Relaxed structures from a DFT study of the etch step (*O)SiF3 + HF(g) → *OH + SiF4(g) (HF breaking the last Si-O back bond; once the site has reacted with 2 HF) on amorphous SiO2 with 1.4 free OH per nm²

They can include metastable forms, forms that only their symmetry keeps from distorting, and reference structures, such as a clean host or a free molecule. Many lattices were held, and may come from another functional. Learned potentials proposed many of the starting structures, and made any amorphous part.

A slab (3 F, 9 H, 57 O and 29 Si atoms), relaxed in r2SCAN+rVV10 with the first 34 atoms held:
98
Lattice="12.0481 0 0 -0.1842 12.0409 0 0 0 27.5" pbc="T T F"
H 6.495 8.504 6
H 1.397 2.37 6.221
H 5.891 4.253 6.189
H 11.44 11.547 6.235
O 0.269 11.591 6.618
O 0.771 2.226 6.933
O 8.161 3.645 7.092
H 10.633 4.226 7.212
Si 6.606 3.958 7.436
Si 6.571 8.685 7.449
Si 0.771 0.764 7.654
O 7.192 10.182 7.743
H 2.94 4.14 7.884
Si 9.444 3.98 8.027
O 5.941 2.668 8.148
O 7.549 7.546 8.092
O 5.076 8.57 8.086
O 2.237 0.405 8.21
O 6.488 5.182 8.481
O 9.145 0.083 8.704
O 11.695 0.874 8.784
O 9.067 5.368 8.81
O 3.884 10.753 8.875
O 9.703 2.679 8.951
Si 7.654 6.183 8.968
Si 7.948 10.878 9
Si 3.326 0.06 9.347
Si 10.2 1.178 9.301
Si 4.285 9.267 9.312
O 8.806 9.659 9.647
O 2.968 8.441 9.835
O 6.863 11.426 10.101
O 5.329 9.28 10.562
O 2.308 11.819 10.685
Si 2.932 4.276 9.359
O 2.946 5.874 9.494
O 4.482 1.153 9.655
Si 5.339 2.525 9.659
O 4.314 3.718 9.994
O 1.717 3.599 10.232
O 7.342 6.457 10.513
Si 2.841 7.028 10.593
O 6.521 2.668 10.784
O 10.346 1.049 10.883
Si 9.209 9.513 11.241
O 1.409 6.811 11.336
O 4.146 7.031 11.572
O 9.08 3.209 11.717
O 9.043 7.987 11.725
O 10.657 10.074 11.683
Si 7.086 11.547 11.68
Si 1.314 3.278 11.789
O 11.747 3.079 11.907
Si 5.03 8.368 11.91
O 7.952 0.932 12.047
Si 10.382 2.221 11.995
Si 7.61 2.521 11.972
Si 7.726 7.063 11.958
O 8.122 10.385 12.052
Si 2.066 0.258 12.19
O 2.065 1.904 12.262
O 6.456 7.913 12.504
O 0.369 11.827 12.549
O 5.792 11.548 12.639
O 1.693 4.597 12.703
H 8.643 5.213 12.79
Si 1.227 6.171 12.824
O 4.137 9.253 12.905
O 8.024 5.908 13.045
Si 11.404 10.646 13.021
O 2.904 11.614 13.263
O 10.193 1.446 13.379
O 7.19 2.989 13.458
O 11.79 6.209 13.507
O 0.281 9.429 13.574
O 2.052 7.263 13.723
Si 3.625 10.333 13.986
O 10.286 11.178 14.131
Si 9.303 0.33 14.235
Si 6.116 11.708 14.261
O 7.736 11.408 14.353
Si 1.34 8.555 14.459
O 6.101 1.141 14.889
Si 7.268 2.282 14.949
O 2.525 9.56 14.921
O 4.922 10.787 14.877
Si 11.422 6.666 15.048
O 9.922 7.279 14.989
F 7.567 8.353 15.051
O 8.694 1.508 15.248
O 0.4 7.823 15.572
Si 8.593 7.477 15.838
H 11.071 4.608 15.911
H 7.141 4.286 15.965
O 6.961 3.35 16.096
O 11.522 5.437 16.087
F 7.917 6.088 16.167
F 8.885 8.175 17.209

A slab (4 F, 10 H, 57 O and 29 Si atoms), relaxed in r2SCAN+rVV10 with the first 34 atoms held:
100
Lattice="12.0481 0 0 -0.1842 12.0409 0 0 0 27.5" pbc="T T F"
H 6.495 8.504 6
H 1.397 2.37 6.221
H 5.891 4.253 6.189
H 11.44 11.547 6.235
O 0.269 11.591 6.618
O 0.771 2.226 6.933
O 8.161 3.645 7.092
H 10.633 4.226 7.212
Si 6.606 3.958 7.436
Si 6.571 8.685 7.449
Si 0.771 0.764 7.654
O 7.192 10.182 7.743
H 2.94 4.14 7.884
Si 9.444 3.98 8.027
O 5.941 2.668 8.148
O 7.549 7.546 8.092
O 5.076 8.57 8.086
O 2.237 0.405 8.21
O 6.488 5.182 8.481
O 9.145 0.083 8.704
O 11.695 0.874 8.784
O 9.067 5.368 8.81
O 3.884 10.753 8.875
O 9.703 2.679 8.951
Si 7.654 6.183 8.968
Si 7.948 10.878 9
Si 3.326 0.06 9.347
Si 10.2 1.178 9.301
Si 4.285 9.267 9.312
O 8.806 9.659 9.647
O 2.968 8.441 9.835
O 6.863 11.426 10.101
O 5.329 9.28 10.562
O 2.308 11.819 10.685
Si 2.938 4.273 9.359
O 2.949 5.871 9.493
O 4.482 1.152 9.655
Si 5.341 2.521 9.657
O 4.322 3.717 9.996
O 1.724 3.586 10.225
O 7.345 6.468 10.511
Si 2.84 7.026 10.592
O 6.535 2.646 10.77
O 10.339 1.048 10.883
Si 9.21 9.514 11.237
O 1.406 6.802 11.33
O 4.148 7.027 11.567
O 9.08 3.201 11.734
O 9.049 7.992 11.727
O 10.661 10.081 11.67
Si 7.085 11.545 11.681
Si 1.323 3.275 11.784
O 11.754 3.077 11.898
Si 5.03 8.363 11.91
Si 10.39 2.222 11.995
Si 7.604 2.523 11.977
Si 7.731 7.065 11.961
O 7.951 0.929 12.084
O 8.134 10.395 12.053
Si 2.072 0.256 12.192
O 2.068 1.899 12.263
O 6.458 7.912 12.508
O 5.789 11.53 12.635
O 0.371 11.825 12.55
O 1.712 4.593 12.69
H 8.721 5.257 12.807
Si 1.227 6.162 12.822
O 4.13 9.245 12.903
O 8.047 5.907 13.035
Si 11.408 10.645 13.005
O 2.903 11.605 13.263
O 10.222 1.427 13.373
O 7.138 3.005 13.44
O 11.804 6.174 13.532
O 0.239 9.426 13.608
O 2.045 7.273 13.705
Si 3.611 10.316 13.988
O 10.258 11.171 14.123
Si 9.261 0.358 14.202
Si 6.099 11.695 14.26
O 7.724 11.405 14.362
Si 1.315 8.537 14.471
O 6.07 1.133 14.864
Si 7.211 2.297 14.931
O 2.501 9.554 14.915
O 4.911 10.77 14.876
F 7.912 8.33 15.007
Si 11.557 6.488 15.142
O 8.657 1.545 15.194
O 9.976 6.74 15.311
H 10.1 10.083 15.35
O 0.404 7.779 15.582
F 7.595 6.02 15.949
Si 8.597 7.251 15.913
H 7.065 4.279 15.989
O 6.88 3.337 16.088
H 11.527 4.452 16.104
O 0.006 5.251 16.052
F 10.093 9.516 16.108
F 8.68 7.71 17.404

A slab (4 F, 10 H, 57 O and 29 Si atoms), relaxed in r2SCAN+rVV10 with the first 34 atoms held:
100
Lattice="12.0481 0 0 -0.1842 12.0409 0 0 0 27.5" pbc="T T F"
H 6.495 8.504 6
H 1.397 2.37 6.221
H 5.891 4.253 6.189
H 11.44 11.547 6.235
O 0.269 11.591 6.618
O 0.771 2.226 6.933
O 8.161 3.645 7.092
H 10.633 4.226 7.212
Si 6.606 3.958 7.436
Si 6.571 8.685 7.449
Si 0.771 0.764 7.654
O 7.192 10.182 7.743
H 2.94 4.14 7.884
Si 9.444 3.98 8.027
O 5.941 2.668 8.148
O 7.549 7.546 8.092
O 5.076 8.57 8.086
O 2.237 0.405 8.21
O 6.488 5.182 8.481
O 9.145 0.083 8.704
O 11.695 0.874 8.784
O 9.067 5.368 8.81
O 3.884 10.753 8.875
O 9.703 2.679 8.951
Si 7.654 6.183 8.968
Si 7.948 10.878 9
Si 3.326 0.06 9.347
Si 10.2 1.178 9.301
Si 4.285 9.267 9.312
O 8.806 9.659 9.647
O 2.968 8.441 9.835
O 6.863 11.426 10.101
O 5.329 9.28 10.562
O 2.308 11.819 10.685
Si 2.922 4.27 9.361
O 2.918 5.868 9.5
O 4.482 1.155 9.657
Si 5.34 2.529 9.664
O 4.309 3.72 9.992
O 1.709 3.585 10.234
O 7.357 6.459 10.518
Si 2.838 7.027 10.595
O 6.514 2.681 10.799
O 10.329 1.042 10.883
Si 9.237 9.524 11.231
O 1.413 6.817 11.36
O 4.154 7.021 11.559
O 9.054 8.004 11.734
O 10.696 10.061 11.668
Si 7.094 11.54 11.678
O 9.07 3.194 11.753
Si 1.306 3.264 11.793
O 11.742 3.053 11.919
Si 5.022 8.368 11.905
Si 10.371 2.199 12.012
Si 7.589 2.526 12.008
Si 7.726 7.092 11.954
O 8.181 10.423 12.043
O 7.91 0.935 12.077
Si 2.085 0.252 12.197
O 2.069 1.896 12.267
O 6.458 7.943 12.491
O 5.809 11.458 12.638
O 0.396 11.803 12.57
O 1.693 4.586 12.7
H 8.596 5.207 12.85
Si 1.244 6.159 12.844
O 4.102 9.235 12.89
Si 11.425 10.626 13.02
O 8.025 5.955 13.064
O 2.934 11.618 13.263
O 10.197 1.377 13.371
O 7.174 2.996 13.495
O 11.823 6.196 13.57
O 0.269 9.385 13.586
O 2.079 7.248 13.742
Si 3.636 10.324 13.982
O 10.297 11.12 14.14
Si 9.304 0.279 14.243
Si 6.137 11.639 14.257
O 7.754 11.335 14.366
Si 1.367 8.544 14.464
O 6.108 1.08 14.837
O 2.526 9.572 14.919
O 4.94 10.729 14.878
Si 7.257 2.236 14.97
F 7.707 7.901 14.951
H 9.898 8.254 14.956
Si 11.501 6.632 15.125
O 9.966 7.3 15.107
O 8.688 1.457 15.24
F 8.986 5.155 15.32
Si 8.202 6.538 15.627
O 0.448 7.826 15.606
F 6.739 5.851 15.687
H 6.755 4.155 16.021
O 6.937 3.216 16.177
H 10.857 4.797 16.207
O 11.587 5.422 16.163
F 8.495 6.85 17.148

A slab (4 F, 10 H, 57 O and 29 Si atoms), relaxed in r2SCAN+rVV10 with the first 34 atoms held:
100
Lattice="12.0481 0 0 -0.1842 12.0409 0 0 0 27.5" pbc="T T F"
H 6.495 8.504 6
H 1.397 2.37 6.221
H 5.891 4.253 6.189
H 11.44 11.547 6.235
O 0.269 11.591 6.618
O 0.771 2.226 6.933
O 8.161 3.645 7.092
H 10.633 4.226 7.212
Si 6.606 3.958 7.436
Si 6.571 8.685 7.449
Si 0.771 0.764 7.654
O 7.192 10.182 7.743
H 2.94 4.14 7.884
Si 9.444 3.98 8.027
O 5.941 2.668 8.148
O 7.549 7.546 8.092
O 5.076 8.57 8.086
O 2.237 0.405 8.21
O 6.488 5.182 8.481
O 9.145 0.083 8.704
O 11.695 0.874 8.784
O 9.067 5.368 8.81
O 3.884 10.753 8.875
O 9.703 2.679 8.951
Si 7.654 6.183 8.968
Si 7.948 10.878 9
Si 3.326 0.06 9.347
Si 10.2 1.178 9.301
Si 4.285 9.267 9.312
O 8.806 9.659 9.647
O 2.968 8.441 9.835
O 6.863 11.426 10.101
O 5.329 9.28 10.562
O 2.308 11.819 10.685
Si 2.919 4.274 9.363
O 2.923 5.872 9.498
O 4.484 1.154 9.657
Si 5.337 2.53 9.663
O 4.306 3.719 9.992
O 1.707 3.596 10.244
O 7.337 6.484 10.504
Si 2.837 7.028 10.598
O 6.509 2.68 10.806
O 10.317 1.031 10.882
Si 9.235 9.512 11.23
O 1.411 6.823 11.353
O 4.158 7.02 11.558
O 9.046 7.994 11.735
O 10.696 10.049 11.666
Si 7.095 11.535 11.677
O 9.067 3.183 11.762
Si 1.295 3.274 11.801
O 11.732 3.039 11.914
Si 5.028 8.363 11.904
Si 10.366 2.186 12.012
Si 7.584 2.525 12.012
Si 7.724 7.07 11.955
O 8.184 10.422 12.044
O 7.9 0.932 12.089
Si 2.081 0.259 12.195
O 2.065 1.904 12.27
O 6.46 7.932 12.502
O 5.809 11.448 12.638
O 0.388 11.813 12.561
O 1.639 4.601 12.714
H 8.667 5.233 12.821
Si 1.204 6.186 12.844
O 4.11 9.234 12.889
O 7.987 5.888 13.013
Si 11.435 10.618 13.01
O 2.929 11.616 13.263
O 10.191 1.362 13.372
O 7.17 2.984 13.509
O 11.774 6.296 13.524
O 0.3 9.398 13.572
O 2.081 7.245 13.738
Si 3.631 10.318 13.979
O 10.298 11.1 14.135
Si 9.309 0.258 14.24
Si 6.134 11.625 14.254
O 7.751 11.321 14.376
Si 1.372 8.537 14.47
O 6.103 1.069 14.838
H 9.904 8.508 14.789
O 2.536 9.565 14.927
O 4.937 10.722 14.88
Si 7.268 2.205 14.965
O 9.912 7.569 15.007
Si 11.347 6.798 15.051
O 8.694 1.438 15.247
F 7.234 7.794 15.162
O 0.446 7.835 15.602
F 8.487 5.493 15.717
O 11.28 5.535 16.041
H 6.381 3.911 16.138
O 7.013 3.19 16.199
H 10.44 5.086 16.162
Si 7.591 6.686 16.197
F 6.225 5.998 16.585
F 8.21 7.326 17.477

A slab (4 F, 10 H, 57 O and 29 Si atoms), relaxed in r2SCAN+rVV10 with the first 34 atoms held:
100
Lattice="12.0481 0 0 -0.1842 12.0409 0 0 0 27.5" pbc="T T F"
H 6.495 8.504 6
H 1.397 2.37 6.221
H 5.891 4.253 6.189
H 11.44 11.547 6.235
O 0.269 11.591 6.618
O 0.771 2.226 6.933
O 8.161 3.645 7.092
H 10.633 4.226 7.212
Si 6.606 3.958 7.436
Si 6.571 8.685 7.449
Si 0.771 0.764 7.654
O 7.192 10.182 7.743
H 2.94 4.14 7.884
Si 9.444 3.98 8.027
O 5.941 2.668 8.148
O 7.549 7.546 8.092
O 5.076 8.57 8.086
O 2.237 0.405 8.21
O 6.488 5.182 8.481
O 9.145 0.083 8.704
O 11.695 0.874 8.784
O 9.067 5.368 8.81
O 3.884 10.753 8.875
O 9.703 2.679 8.951
Si 7.654 6.183 8.968
Si 7.948 10.878 9
Si 3.326 0.06 9.347
Si 10.2 1.178 9.301
Si 4.285 9.267 9.312
O 8.806 9.659 9.647
O 2.968 8.441 9.835
O 6.863 11.426 10.101
O 5.329 9.28 10.562
O 2.308 11.819 10.685
Si 2.93 4.273 9.359
O 2.941 5.872 9.494
O 4.482 1.153 9.656
Si 5.34 2.526 9.66
O 4.313 3.718 9.993
O 1.717 3.597 10.236
O 7.342 6.455 10.514
Si 2.845 7.027 10.591
O 6.519 2.672 10.787
O 10.345 1.048 10.882
Si 9.208 9.512 11.24
O 1.414 6.817 11.339
O 4.15 7.028 11.569
O 9.078 3.206 11.72
O 9.046 7.985 11.721
O 10.657 10.073 11.687
Si 7.086 11.546 11.68
Si 1.309 3.273 11.791
O 11.745 3.074 11.905
Si 5.034 8.365 11.909
O 7.946 0.932 12.043
Si 10.378 2.217 11.999
Si 7.608 2.521 11.977
Si 7.729 7.061 11.958
O 8.123 10.385 12.051
Si 2.068 0.256 12.191
O 2.064 1.9 12.265
O 6.46 7.914 12.503
O 5.793 11.539 12.642
O 0.377 11.812 12.557
O 1.685 4.597 12.704
H 8.644 5.21 12.814
Si 1.227 6.169 12.821
O 4.135 9.246 12.905
Si 11.398 10.644 13.026
O 8.027 5.914 13.052
O 2.911 11.612 13.262
O 10.191 1.427 13.374
O 7.191 2.984 13.464
O 11.787 6.236 13.496
O 0.267 9.412 13.58
O 2.055 7.255 13.731
Si 3.635 10.334 13.982
O 10.29 11.17 14.145
Si 9.306 0.325 14.245
Si 6.121 11.704 14.263
Si 1.351 8.559 14.441
O 7.739 11.4 14.353
O 6.101 1.136 14.888
O 2.528 9.562 14.918
O 4.929 10.779 14.878
Si 7.267 2.277 14.957
Si 11.395 6.672 15.026
O 9.922 7.335 14.952
F 7.543 8.343 15.084
O 8.693 1.501 15.251
O 0.419 7.821 15.585
Si 8.595 7.459 15.826
O 11.399 5.409 16.016
O 6.923 3.332 16.103
H 7.268 4.23 16.072
F 7.951 6.052 16.127
H 11.941 5.471 16.819
H 0.978 7.243 17.144
F 8.906 8.12 17.213
F 1.059 6.607 17.835

A slab (4 F, 10 H, 57 O and 29 Si atoms), relaxed in r2SCAN+rVV10 with the first 34 atoms held:
100
Lattice="12.0481 0 0 -0.1842 12.0409 0 0 0 27.5" pbc="T T F"
H 6.495 8.504 6
H 1.397 2.37 6.221
H 5.891 4.253 6.189
H 11.44 11.547 6.235
O 0.269 11.591 6.618
O 0.771 2.226 6.933
O 8.161 3.645 7.092
H 10.633 4.226 7.212
Si 6.606 3.958 7.436
Si 6.571 8.685 7.449
Si 0.771 0.764 7.654
O 7.192 10.182 7.743
H 2.94 4.14 7.884
Si 9.444 3.98 8.027
O 5.941 2.668 8.148
O 7.549 7.546 8.092
O 5.076 8.57 8.086
O 2.237 0.405 8.21
O 6.488 5.182 8.481
O 9.145 0.083 8.704
O 11.695 0.874 8.784
O 9.067 5.368 8.81
O 3.884 10.753 8.875
O 9.703 2.679 8.951
Si 7.654 6.183 8.968
Si 7.948 10.878 9
Si 3.326 0.06 9.347
Si 10.2 1.178 9.301
Si 4.285 9.267 9.312
O 8.806 9.659 9.647
O 2.968 8.441 9.835
O 6.863 11.426 10.101
O 5.329 9.28 10.562
O 2.308 11.819 10.685
Si 2.939 4.274 9.359
O 2.95 5.872 9.493
O 4.482 1.152 9.655
Si 5.341 2.521 9.657
O 4.322 3.717 9.996
O 1.725 3.589 10.226
O 7.343 6.47 10.511
Si 2.84 7.026 10.592
O 6.535 2.643 10.769
O 10.339 1.046 10.883
Si 9.21 9.513 11.237
O 1.405 6.803 11.328
O 4.148 7.028 11.568
O 9.08 3.199 11.732
O 9.047 7.991 11.728
O 10.662 10.078 11.669
Si 7.085 11.545 11.681
Si 1.322 3.276 11.784
O 11.753 3.078 11.895
Si 5.028 8.365 11.911
Si 10.39 2.221 11.993
Si 7.605 2.523 11.976
Si 7.728 7.067 11.962
O 7.952 0.928 12.087
O 8.135 10.396 12.052
Si 2.071 0.256 12.191
O 2.066 1.9 12.263
O 6.456 7.915 12.51
O 0.37 11.824 12.549
O 5.788 11.529 12.634
O 1.708 4.594 12.691
H 8.727 5.271 12.821
Si 1.224 6.164 12.82
O 4.128 9.246 12.903
O 8.038 5.91 13.037
Si 11.407 10.644 13.003
O 2.901 11.606 13.264
O 10.225 1.429 13.373
O 7.138 3.009 13.438
O 11.798 6.181 13.524
O 0.239 9.427 13.609
O 2.042 7.273 13.706
Si 3.609 10.317 13.989
O 10.256 11.171 14.119
Si 9.26 0.359 14.199
Si 6.098 11.696 14.258
O 7.723 11.405 14.362
Si 1.314 8.538 14.472
O 6.069 1.135 14.861
Si 7.211 2.299 14.928
O 2.5 9.553 14.917
O 4.911 10.77 14.875
Si 11.542 6.499 15.132
F 7.889 8.359 15.063
O 8.656 1.547 15.19
O 9.963 6.778 15.28
H 10.121 10.103 15.371
O 0.4 7.78 15.582
Si 8.597 7.266 15.931
H 7.07 4.28 15.99
H 11.504 4.444 16.049
O -0.035 5.257 16.048
F 7.599 6.032 15.969
O 6.884 3.339 16.087
F 10.11 9.557 16.144
F 8.722 7.699 17.426

A slab (4 F, 10 H, 57 O and 29 Si atoms), relaxed in r2SCAN+rVV10 with the first 34 atoms held:
100
Lattice="12.0481 0 0 -0.1842 12.0409 0 0 0 27.5" pbc="T T F"
H 6.495 8.504 6
H 1.397 2.37 6.221
H 5.891 4.253 6.189
H 11.44 11.547 6.235
O 0.269 11.591 6.618
O 0.771 2.226 6.933
O 8.161 3.645 7.092
H 10.633 4.226 7.212
Si 6.606 3.958 7.436
Si 6.571 8.685 7.449
Si 0.771 0.764 7.654
O 7.192 10.182 7.743
H 2.94 4.14 7.884
Si 9.444 3.98 8.027
O 5.941 2.668 8.148
O 7.549 7.546 8.092
O 5.076 8.57 8.086
O 2.237 0.405 8.21
O 6.488 5.182 8.481
O 9.145 0.083 8.704
O 11.695 0.874 8.784
O 9.067 5.368 8.81
O 3.884 10.753 8.875
O 9.703 2.679 8.951
Si 7.654 6.183 8.968
Si 7.948 10.878 9
Si 3.326 0.06 9.347
Si 10.2 1.178 9.301
Si 4.285 9.267 9.312
O 8.806 9.659 9.647
O 2.968 8.441 9.835
O 6.863 11.426 10.101
O 5.329 9.28 10.562
O 2.308 11.819 10.685
Si 2.927 4.273 9.358
O 2.929 5.871 9.501
O 4.481 1.155 9.656
Si 5.338 2.528 9.659
O 4.31 3.72 9.992
O 1.712 3.589 10.227
O 7.342 6.465 10.512
Si 2.842 7.03 10.596
O 6.516 2.679 10.786
O 10.346 1.053 10.884
Si 9.212 9.52 11.238
O 1.413 6.822 11.352
O 4.151 7.028 11.57
O 9.076 3.215 11.712
O 9.054 7.993 11.719
O 10.664 10.08 11.668
Si 7.087 11.55 11.68
Si 1.312 3.269 11.784
O 11.746 3.079 11.91
Si 5.04 8.363 11.911
O 7.947 0.938 12.038
Si 10.375 2.225 11.998
Si 7.606 2.526 11.974
Si 7.741 7.065 11.956
O 8.126 10.39 12.049
Si 2.069 0.255 12.19
O 2.068 1.9 12.263
O 6.465 7.907 12.512
O 0.374 11.825 12.548
O 5.789 11.547 12.636
O 1.7 4.59 12.695
H 8.683 5.208 12.75
Si 1.226 6.156 12.827
O 4.138 9.241 12.908
O 8.078 5.908 13.026
Si 11.395 10.654 13.012
O 2.907 11.607 13.26
O 10.177 1.461 13.385
O 7.189 2.988 13.462
O 11.793 6.187 13.53
O 0.265 9.426 13.572
O 2.035 7.244 13.75
Si 3.627 10.327 13.983
O 10.281 11.19 14.105
Si 9.299 0.33 14.242
O 7.73 11.411 14.344
Si 6.113 11.71 14.259
Si 1.328 8.556 14.441
O 6.097 1.142 14.887
F 8.12 8.42 14.926
O 2.513 9.555 14.911
O 4.921 10.782 14.874
Si 7.269 2.28 14.956
Si 11.577 6.474 15.139
O 8.69 1.5 15.261
O 10.007 6.687 15.405
O 0.36 7.84 15.573
F 7.515 6.12 15.817
H 7.034 4.297 15.916
Si 8.598 7.268 15.87
O 0.134 5.285 16.039
O 6.979 3.353 16.101
H 11.753 4.427 16.066
H 11.334 8.941 16.32
F 10.599 9.482 16.546
F 8.607 7.742 17.356

A slab (4 F, 10 H, 57 O and 29 Si atoms), relaxed in r2SCAN+rVV10 with the first 34 atoms held:
100
Lattice="12.0481 0 0 -0.1842 12.0409 0 0 0 27.5" pbc="T T F"
H 6.495 8.504 6
H 1.397 2.37 6.221
H 5.891 4.253 6.189
H 11.44 11.547 6.235
O 0.269 11.591 6.618
O 0.771 2.226 6.933
O 8.161 3.645 7.092
H 10.633 4.226 7.212
Si 6.606 3.958 7.436
Si 6.571 8.685 7.449
Si 0.771 0.764 7.654
O 7.192 10.182 7.743
H 2.94 4.14 7.884
Si 9.444 3.98 8.027
O 5.941 2.668 8.148
O 7.549 7.546 8.092
O 5.076 8.57 8.086
O 2.237 0.405 8.21
O 6.488 5.182 8.481
O 9.145 0.083 8.704
O 11.695 0.874 8.784
O 9.067 5.368 8.81
O 3.884 10.753 8.875
O 9.703 2.679 8.951
Si 7.654 6.183 8.968
Si 7.948 10.878 9
Si 3.326 0.06 9.347
Si 10.2 1.178 9.301
Si 4.285 9.267 9.312
O 8.806 9.659 9.647
O 2.968 8.441 9.835
O 6.863 11.426 10.101
O 5.329 9.28 10.562
O 2.308 11.819 10.685
Si 2.933 4.273 9.364
O 2.955 5.871 9.5
Si 5.337 2.52 9.644
O 4.483 1.149 9.655
O 4.313 3.708 10.001
O 1.715 3.604 10.241
O 7.347 6.458 10.515
Si 2.848 7.029 10.594
O 6.571 2.661 10.695
O 10.32 1.05 10.894
Si 9.235 9.511 11.225
O 1.413 6.814 11.334
O 4.153 7.035 11.575
O 10.722 10.026 11.581
O 9.045 7.994 11.73
Si 7.12 11.548 11.681
O 9.087 3.189 11.809
Si 1.305 3.273 11.795
Si 7.588 2.533 11.938
O 11.745 3.054 11.913
Si 5.038 8.371 11.912
Si 7.735 7.062 11.96
O 7.927 0.952 12.079
Si 10.389 2.182 12.053
O 8.19 10.419 12.056
Si 2.074 0.26 12.189
O 2.073 1.906 12.268
O 6.467 7.919 12.507
O 0.38 11.817 12.524
O 1.661 4.601 12.713
O 5.838 11.474 12.651
H 8.594 5.167 12.766
Si 1.212 6.178 12.82
O 4.144 9.25 12.914
Si 11.408 10.62 12.941
O 8.042 5.909 13.045
O 6.971 3.081 13.32
O 2.921 11.621 13.26
O 10.293 1.403 13.449
O 11.764 6.259 13.485
O 0.305 9.415 13.521
O 2.055 7.249 13.729
Si 3.641 10.341 13.986
O 10.236 11.091 13.985
Si 6.127 11.713 14.264
Si 9.338 0.362 14.357
Si 1.354 8.564 14.432
O 7.743 11.447 14.466
O 6.017 1.174 14.781
Si 7.123 2.378 14.801
O 9.929 7.561 14.861
O 2.531 9.568 14.914
O 4.934 10.788 14.89
Si 11.358 6.777 14.989
F 7.563 8.629 15.04
O 8.57 1.715 15.052
O 0.4 7.854 15.558
H 6.225 4.18 15.749
Si 8.857 8.236 15.809
O 6.846 3.476 15.947
H 10.616 4.876 15.958
F 9.938 0.005 16.145
O 11.265 5.578 16.058
H 9.794 11.083 16.216
F 9.456 9.571 16.469
F 8.467 7.335 17.026

A slab (10 H, 57 O and 28 Si atoms), relaxed in r2SCAN+rVV10 with the first 34 atoms held:
95
Lattice="12.0481 0 0 -0.1842 12.0409 0 0 0 27.5" pbc="T T F"
H 6.495 8.504 6
H 1.397 2.37 6.221
H 5.891 4.253 6.189
H 11.44 11.547 6.235
O 0.269 11.591 6.618
O 0.771 2.226 6.933
O 8.161 3.645 7.092
H 10.633 4.226 7.212
Si 6.606 3.958 7.436
Si 6.571 8.685 7.449
Si 0.771 0.764 7.654
O 7.192 10.182 7.743
H 2.94 4.14 7.884
Si 9.444 3.98 8.027
O 5.941 2.668 8.148
O 7.549 7.546 8.092
O 5.076 8.57 8.086
O 2.237 0.405 8.21
O 6.488 5.182 8.481
O 9.145 0.083 8.704
O 11.695 0.874 8.784
O 9.067 5.368 8.81
O 3.884 10.753 8.875
O 9.703 2.679 8.951
Si 7.654 6.183 8.968
Si 7.948 10.878 9
Si 3.326 0.06 9.347
Si 10.2 1.178 9.301
Si 4.285 9.267 9.312
O 8.806 9.659 9.647
O 2.968 8.441 9.835
O 6.863 11.426 10.101
O 5.329 9.28 10.562
O 2.308 11.819 10.685
Si 2.928 4.275 9.359
O 2.959 5.873 9.49
O 4.486 1.15 9.654
Si 5.336 2.525 9.658
O 4.308 3.714 9.994
O 1.71 3.601 10.23
O 7.346 6.442 10.522
Si 2.853 7.025 10.591
O 6.515 2.679 10.786
O 10.335 1.052 10.884
Si 9.213 9.526 11.237
O 1.427 6.809 11.332
O 4.165 7.029 11.566
O 9.072 3.212 11.72
O 9.052 7.996 11.709
O 10.655 10.097 11.67
Si 7.079 11.545 11.679
Si 1.312 3.277 11.79
O 11.747 3.067 11.908
Si 5.037 8.369 11.913
O 7.934 0.933 12.044
Si 10.376 2.22 12.001
Si 7.605 2.52 11.971
Si 7.741 7.075 11.95
O 8.118 10.385 12.051
Si 2.06 0.26 12.189
O 2.075 1.905 12.258
O 6.471 7.918 12.515
O 0.356 11.852 12.543
O 5.78 11.538 12.633
O 1.697 4.594 12.698
H 8.612 5.179 12.764
Si 1.216 6.166 12.816
O 4.143 9.242 12.916
Si 11.404 10.656 13.012
O 8.098 5.944 13.059
O 2.888 11.599 13.263
O 10.161 1.438 13.376
O 11.766 6.218 13.437
O 7.187 2.988 13.462
O 0.304 9.445 13.526
O 2.037 7.247 13.735
Si 3.604 10.318 13.991
O 10.289 11.174 14.131
Si 9.301 0.312 14.242
O 7.721 11.4 14.347
Si 6.1 11.705 14.252
Si 1.305 8.542 14.448
H 9.163 6.818 14.45
O 6.097 1.146 14.87
Si 7.291 2.263 14.945
O 9.837 7.313 14.942
O 2.505 9.538 14.922
O 4.904 10.79 14.875
Si 11.317 6.677 14.963
O 8.693 1.479 15.271
O 0.305 7.835 15.519
O 11.452 5.321 15.842
H 6.454 4.064 15.953
O 7.088 3.36 16.101
H 11.105 5.316 16.737
